Relaxed point defects in Ba8AcZn3Ta6O27 (P-31m)

Each is one defect in a periodic cell, named by the atoms that it adds and removes. Nearby atoms may have rearranged, and its site needn't be the most stable one. Unless it was free, the lattice is the bulk crystal's, which may come from another functional.

One O vacancy (Ac2Ba16O53Ta12Zn6, net moment 1.9 μB), relaxed in r2SCAN:
89
Lattice="-10.0108 0 0 5.0054 -8.6696 0 0 0 14.2216" pbc="T T T"
O -5.017 -5.837 0.01
O -0.012 -2.832 0.01
Ac -9.985 0 0.137
Ta -3.316 -5.756 1.249
Ta -8.321 -2.914 1.249
Ta -3.344 0 1.217
O -1.691 0 2.133
O -4.118 -7.199 2.233
O -9.123 -1.47 2.233
O 0.881 -7.268 2.274
O -1.699 -5.754 2.26
O -4.143 -4.383 2.3
O 0.863 -4.286 2.3
O -6.704 -2.915 2.26
O -4.125 -1.402 2.274
Ba 3.38 -5.853 2.439
Ba -1.626 -2.817 2.439
Ba -6.617 0 2.392
Zn -0.013 -5.805 3.559
Zn -5.019 -2.864 3.559
Zn -9.341 0 4.134
Ba -3.299 -5.689 4.701
Ba 1.706 -2.981 4.701
Ba -3.379 0 4.699
O -0.916 -7.222 4.756
O 1.75 -5.835 4.797
O -5.85 -4.417 4.811
O -0.845 -4.252 4.811
O -3.256 -2.835 4.797
O -5.921 -1.448 4.756
O -5.79 -7.224 4.921
O -0.784 -1.445 4.921
Ta -6.809 0 5.801
Ta -6.657 -5.807 5.879
Ta -1.651 -2.862 5.879
O -2.646 -7.224 7.097
O 2.547 -7.25 7.123
Ba -0.039 -5.82 7.073
O -2.544 -4.336 7.097
O 2.462 -4.334 7.097
Ba -5.044 -2.849 7.073
O -7.651 -1.446 7.097
O -2.458 -1.42 7.123
O -4.989 0 7.09
O -5.069 -5.776 7.164
O -0.064 -2.894 7.164
Ac -0.044 0 7.269
Ta -3.35 -5.768 8.336
Ta 1.655 -2.902 8.336
Ta -3.411 0 8.326
O 0.855 -7.265 9.412
O -4.187 -7.213 9.364
O -1.741 -5.792 9.411
O -4.161 -4.388 9.434
O 0.845 -4.282 9.434
O -6.746 -2.878 9.411
O 0.819 -1.456 9.364
O -4.151 -1.404 9.412
O -1.703 0 9.366
Ba 3.311 -5.77 9.52
Ba -1.694 -2.9 9.52
Ba -6.693 0 9.481
Zn -0.011 -5.769 10.639
Zn -5.016 -2.901 10.639
Zn -0.025 0 10.699
Ba -3.343 -5.779 11.791
Ba 1.662 -2.89 11.791
Ba -3.34 0 11.78
O -0.892 -7.267 11.897
O 1.733 -5.801 11.905
O -5.851 -4.397 11.924
O -0.846 -4.273 11.924
O -3.272 -2.869 11.905
O -5.897 -1.403 11.897
O -8.335 0 11.95
O -5.842 -7.212 11.966
O -0.836 -1.458 11.966
Ta -6.679 0 12.949
Ta 3.334 -5.785 12.968
Ta -1.672 -2.884 12.968
O -2.551 -7.245 14.199
O 2.521 -7.244 14.183
Ba 0.001 -5.775 14.202
O -2.513 -4.325 14.194
O 2.492 -4.345 14.194
Ba -5.004 -2.894 14.202
O -7.557 -1.425 14.199
O -2.485 -1.425 14.183
O -5.02 0 14.175
